Relaxed structures: Pnma Sr3SiO(010) on R-3c GaF3(01-12)

1 cell of Sr3SiO(010) on 2 of GaF3(01-12), with [100] along [20-2-1]; the film is strained by +3.5% and −4.0% in the plane and +0.4% along its normal. The learned potential PET-MAD placed the film on the substrate, for up to three pairs of terminations. DFT then relaxed up to 6 Å on each side of the interface, with the rest of the substrate held and the rest of the film rigid, and the same atoms of each slab alone.

The interface (72 F, 24 Ga, 10 O, 10 Si and 30 Sr atoms), relaxed in r2SCAN+rVV10:
146
Lattice="4.8291 5.2051 0 -4.8291 5.2051 0 0 0 60.48" pbc="T T F"
F -3.034 4.509 6.924
F 1.796 4.509 6.924
F -1.341 2.786 8.142
F -1.341 7.991 8.142
F -0.794 5.444 8.2
F 4.035 5.444 8.2
Ga -2.37 4.38 8.533
Ga 2.459 4.38 8.533
Ga -0.003 1.753 8.871
Ga -0.003 6.958 8.871
F 0.973 3.287 9.148
F -3.268 6.013 9.137
F 1.561 6.013 9.137
F 0.973 8.492 9.148
F -1.802 4.224 10.397
F 3.027 4.224 10.397
F -0.721 1.61 10.556
F -0.721 6.815 10.556
F 1.517 2.462 11.762
F -3.938 5.069 11.757
F 0.891 5.069 11.757
F 1.517 7.667 11.762
Ga -2.404 4.059 12.203
Ga 2.425 4.059 12.203
Ga 0.007 1.45 12.28
Ga 0.007 6.655 12.28
F -0.879 3.056 12.72
F -1.536 5.658 12.72
F 3.293 5.658 12.72
F -0.879 8.261 12.72
F 0.657 1.268 14.005
F -3.072 3.871 14.005
F 1.757 3.871 14.005
F 0.657 6.473 14.005
F -1.536 2.083 15.29
F -0.879 4.686 15.29
F 3.95 4.686 15.29
F -1.536 7.288 15.29
Ga 0 1.087 15.771
Ga -2.415 3.69 15.771
Ga 2.415 3.69 15.771
Ga 0 6.292 15.771
F 0.879 2.693 16.252
F -3.293 5.296 16.252
F 1.536 5.296 16.252
F 0.879 7.898 16.252
F -0.657 0.906 17.537
F -1.757 3.508 17.537
F 3.072 3.508 17.537
F -0.657 6.111 17.537
F 1.536 1.721 18.822
F -3.951 4.324 18.822
F 0.879 4.324 18.822
F 1.536 6.926 18.822
Ga 0 0.725 19.302
Ga -2.415 3.327 19.302
Ga 2.415 3.327 19.302
Ga 0 5.93 19.302
F -0.879 2.331 19.783
F -1.536 4.934 19.783
F 3.293 4.934 19.783
F -0.879 7.536 19.783
F 1.757 3.146 21.068
F -4.172 5.749 21.068
F 0.657 5.749 21.068
F 1.757 8.351 21.068
F -0.879 3.961 22.353
F -1.536 6.564 22.353
F 3.293 6.564 22.353
F -0.879 9.166 22.353
Ga -0.011 0.363 22.844
Ga 2.417 2.968 22.805
Ga 0.005 5.561 22.822
Ga -2.42 2.958 22.85
F 0.883 1.976 23.292
F 1.509 4.533 23.348
F -3.31 4.565 23.256
F 0.869 7.165 23.263
F -1.606 8.006 24.51
F -1.924 2.789 24.631
F 4.221 5.346 24.645
F -0.581 5.562 24.626
F -3.107 5.942 25.42
Ga -1.491 6.685 25.81
F 1.87 6.09 26.033
F 0.656 8.731 26.238
Ga -4.619 5.408 26.368
F -0.41 1.948 26.595
Ga -2.28 2.549 26.569
F -1.569 4.274 26.611
F 2.503 2.746 26.904
F -0.412 6.421 27.243
Ga 1.513 4.574 27.387
F 3.577 4.939 27.52
F -3.672 5.361 28.001
O 2.235 7.686 28.412
Sr -0.1 8.406 28.728
Sr -1.425 4.685 28.916
F -1.757 6.938 29.519
Sr 2.625 6.504 30.482
Sr -2.917 7.149 31.455
Si -0.1 4.297 31.819
Si -0.152 9.641 31.787
Sr -0.095 6.945 33.615
Sr -2.553 4.321 33.896
O -2.538 6.956 34.084
Sr -0.201 1.763 34.21
Sr 2.295 4.385 34.267
O 2.219 6.997 34.278
Si -0.103 4.421 36.618
Sr -2.343 6.652 36.617
Sr 1.891 7.201 36.618
Si -0.108 9.714 36.618
Sr -0.189 2.053 38.801
Sr 2.478 4.362 38.878
O -2.603 6.958 39.142
O 2.228 6.962 39.141
Sr -2.856 4.358 39.403
Sr -0.186 6.67 39.483
Si -0.267 4.299 41.664
Sr 2.559 6.721 41.664
Sr -2.867 7.265 41.665
Si -0.269 9.415 41.665
Sr -0.186 6.667 43.847
Sr -2.856 4.359 43.927
O -2.601 6.959 44.188
O 2.227 6.961 44.188
Sr -0.189 2.052 44.531
Sr 2.479 4.36 44.45
Si -0.103 4.421 46.712
Sr -2.343 6.652 46.711
Sr 1.891 7.201 46.712
Si -0.108 9.714 46.712
Sr -0.209 2.109 48.875
Sr 2.501 4.379 48.93
O 2.253 6.9 49.187
O -2.641 6.992 49.259
Sr -2.878 4.337 49.553
Sr -0.17 6.663 49.62
Si -0.367 4.315 51.643
Si -0.249 9.129 51.728
Sr 1.892 2.253 51.76
Sr 2.801 6.438 51.952
Sr -2.764 4.105 53.755
Sr -0.033 6.498 53.937
O 2.024 7.128 54.03

The strained slab of Pnma Sr3SiO(010) alone (10 O, 10 Si and 30 Sr atoms), relaxed in r2SCAN+rVV10:
50
Lattice="4.8291 5.2051 0 -4.8291 5.2051 0 0 0 38.4" pbc="T T F"
O 2.087 7.633 6.825
Sr 0.022 7.012 6.955
Sr -2.712 4.611 7.122
Sr 2.852 6.946 8.922
Sr 1.95 2.734 9.151
Si -0.3 4.836 9.218
Si -0.168 9.63 9.153
Sr -2.781 4.831 11.335
Sr -0.094 7.184 11.251
O -2.571 7.494 11.598
O 2.318 7.405 11.678
Sr 2.54 4.875 11.948
Sr -0.143 2.571 12.004
Si -0.037 4.92 14.153
Sr -2.277 7.151 14.153
Sr 1.957 7.7 14.153
Si -0.042 10.212 14.153
Sr -0.123 2.551 16.336
Sr 2.544 4.86 16.413
O -2.537 7.457 16.677
O 2.294 7.46 16.676
Sr -2.79 4.857 16.938
Sr -0.12 7.168 17.018
Sr 2.029 2.559 19.2
Si -0.201 4.798 19.2
Sr 2.625 7.219 19.199
Si -0.203 9.914 19.2
Sr -0.12 7.166 21.382
Sr -2.79 4.857 21.462
O -2.535 7.458 21.723
O 2.293 7.459 21.723
Sr 2.545 4.859 21.985
Sr -0.123 2.551 22.066
Si -0.037 4.92 24.247
Sr -2.277 7.151 24.246
Sr 1.957 7.7 24.247
Si -0.042 10.212 24.247
Sr -0.143 2.608 26.41
Sr 2.567 4.877 26.465
O 2.318 7.398 26.722
O -2.575 7.49 26.794
Sr -2.812 4.835 27.088
Sr -0.104 7.162 27.155
Si -0.301 4.814 29.178
Sr 1.958 2.752 29.295
Si -0.183 9.627 29.263
Sr 2.867 6.936 29.487
Sr -2.698 4.603 31.29
Sr 0.033 6.996 31.472
O 2.09 7.627 31.565
